Relaxed crystal structures

FeRh (Pm-3m), relaxed in PBEsol:
{"group": "Pm-3m", "cell": {"a": 2.948}, "sites": [["Rh", "1a", 0, 0, 0], ["Fe", "1b", 0.5, 0.5, 0.5]]}

CrIr (P4/mmm), relaxed in r2SCAN:
{"group": "P4/mmm", "cell": {"a": 2.712, "c": 3.701}, "sites": [["Cr", "1a", 0, 0, 0], ["Ir", "1d", 0.5, 0.5, 0.5]]}

CoBe (Pm-3m), relaxed in PBEsol:
{"group": "Pm-3m", "cell": {"a": 2.566}, "sites": [["Co", "1a", 0, 0, 0], ["Be", "1b", 0.5, 0.5, 0.5]]}

MnOs (P4/mmm), relaxed in PBEsol:
{"group": "P4/mmm", "cell": {"a": 2.634, "c": 3.63}, "sites": [["Mn", "1a", 0, 0, 0], ["Os", "1d", 0.5, 0.5, 0.5]]}
